Relaxed point defects in P (P-1)

Each is one defect in a periodic cell, named by the atoms that it adds and removes. Nearby atoms may have rearranged, and its site needn't be the most stable one. Unless it was free, the lattice is the bulk crystal's, which may come from another functional.

One interstitial Co atom (CoP48, atomic moments summing to 0.9 μB), loosely relaxed in r2SCAN+rVV10:
49
Lattice="10.9838 -0.0167 0.0435 -3.4866 -10.5867 -0.0738 -3.6575 1.1979 -10.7616" pbc="T T T"
P -5.896 -5.815 -10.66
P 0.347 -2.257 -10.573
P -3.706 -5.581 -10.522
P 5.797 -2.243 -10.545
P 1.197 -7.565 -10.217
P 1.637 -5.435 -10.011
P -4.653 -7.485 -9.94
P -0.089 -6.291 -8.983
P 1.946 0.889 -8.792
P 7.497 0.867 -8.794
P -4.907 -5.695 -8.72
P -2.034 -3.011 -8.085
P 3.269 -2.529 -7.764
P -2.632 -8.411 -7.468
P 3.167 -8.187 -7.545
P 0.431 0.033 -7.471
P 5.91 0.339 -7.389
P 7.025 -2.859 -6.998
P -1.161 -9.83 -6.717
P 4.428 -9.772 -6.723
P -2.503 -4.661 -6.708
P 1.904 -3.918 -6.736
Co 6.193 -4.935 -6.591
P 4.077 -4.184 -6.616
P -2.076 -2.645 -5.915
P 3.155 -2.524 -5.566
P 6.299 -6.795 -5.348
P 0.325 -6.8 -5.179
P 6.349 -4.749 -4.227
P 4.922 0.313 -4.06
P 2.113 -6.274 -4.033
P -0.62 0.424 -3.96
P 0.305 -5.064 -3.844
P -3.315 -6.393 -3.708
P 3.368 -9.553 -3.399
P -2.1 -9.653 -3.32
P 5.496 -6.559 -3.318
P 6.418 -1.106 -3.346
P 0.684 -1.133 -3.164
P 0.36 -7.081 -3.011
P 1.904 -10.373 -2.002
P 3.841 -3.079 -1.956
P -3.659 -10.217 -1.895
P 9.103 -3.025 -1.898
P 2.183 -4.01 -0.882
P 7.496 -3.852 -0.678
P 2.652 -1.905 -0.535
P 3.552 -7.286 -0.397
P 8.147 -1.791 -0.365

One interstitial Co atom (CoP48, charge +2, atomic moments summing to 1 μB), relaxed in r2SCAN+rVV10:
49
Lattice="10.9838 -0.0167 0.0435 -3.4866 -10.5867 -0.0738 -3.6575 1.1979 -10.7616" pbc="T T T"
P 0.396 -2.205 -10.683
P 5.741 -2.408 -10.355
P 1.137 -7.526 -10.3
P -3.831 -5.5 -10.255
P -4.464 -7.592 -10.213
P 1.794 -5.46 -10.044
P 1.929 0.779 -8.959
P 7.414 0.933 -8.891
P 0.19 -6.244 -8.789
P 5.632 -6.161 -8.776
P 3.038 -2.708 -7.999
P -2.403 -8.081 -7.811
P -2.195 -2.499 -7.773
P 3.04 -8.238 -7.545
P 5.901 0.241 -7.482
P 0.365 0.471 -7.487
P -0.974 -9.474 -6.965
P -2.342 -4.496 -6.895
P 4.391 -9.786 -6.821
P 1.234 -2.554 -6.786
P 6.95 -3.128 -6.725
P 2.775 -3.958 -6.164
P 3.306 -1.848 -6.012
P -2.236 -2.748 -5.59
Co 1.337 -0.451 -5.511
P 6.251 -7.222 -5.044
P 0.639 -6.907 -5.042
P -0.563 -0.063 -4.372
P 6.13 -5.284 -4.028
P 5.067 0.249 -3.972
P -3.019 -6.438 -3.931
P 0.558 -5.118 -3.793
P -1.782 -9.828 -3.746
P 2.326 -6.418 -3.743
P 0.977 -1.377 -3.355
P 3.556 -9.756 -3.322
P 6.381 -1.262 -3.106
P 0.447 -7.085 -2.861
P 6.153 -7.134 -2.86
P -3.462 -10.132 -2.424
P 3.62 -3.175 -2.042
P 2.002 -10.313 -1.894
P 9.346 -3.018 -1.697
P 7.612 -3.995 -0.804
P 2.053 -3.869 -0.679
P 2.731 -1.792 -0.583
P -2.174 -7.253 -0.184
P 3.486 -7.084 -0.154
P 8.126 -1.947 -0.226

One interstitial Co atom (CoP48, charge +3), loosely relaxed in r2SCAN+rVV10:
49
Lattice="10.9838 -0.0167 0.0435 -3.4866 -10.5867 -0.0738 -3.6575 1.1979 -10.7616" pbc="T T T"
P 0.418 -7.471 -10.79
P 1.722 -5.669 -10.557
P -4.784 -2.442 -10.629
P -3.572 -7.269 -10.422
P -1.455 -3.309 -10.414
P 0.46 -2.275 -10.192
P -0.884 -0.583 -10.028
P -4.003 -5.265 -9.755
Co -3.256 -3.251 -9.256
P 0.089 -6.054 -9.165
P -5.296 -6.836 -9.081
P 7.246 0.606 -8.665
P -2.566 -1.3 -8.595
P -1.488 -9.605 -8.46
P 3.507 -2.19 -7.731
P 3.329 -4.356 -7.528
P 2.521 -7.997 -7.272
P -2.226 -4.023 -7.318
P 0.239 0.458 -7.163
P -2.336 -8.162 -7.05
P 1.598 -3.074 -7.121
P 6.906 -3.047 -7.024
P 5.872 0.37 -6.931
P 4.315 -9.204 -6.705
P -2.166 -1.926 -6.541
P 2.194 0.609 -6.24
P 0.489 -7.624 -5.791
P 3.299 -3.08 -5.741
P 6.136 -6.515 -5.281
P 2.59 -6.728 -5.071
P 0.722 -5.62 -4.987
P 6.193 -4.535 -4.349
P -3.095 -5.882 -4.179
P 4.885 -0.575 -3.834
P 1.049 -7.477 -3.714
P -4.127 -9.841 -3.601
P 0.647 -1.006 -3.265
P 3.098 -10.018 -3.091
P -1.999 -9.588 -3.135
P 6.011 -6.338 -3.103
P 6.474 -1.588 -2.727
P -1.607 -3.391 -1.962
P 5.074 -0.275 -1.673
P -3.372 -10.344 -1.608
P 2.689 -2.951 -1.126
P 3.338 -6.658 -0.521
P 7.829 -4.02 -0.459
P -1.672 -7.355 -0.438
P 8.659 -1.958 -0.396
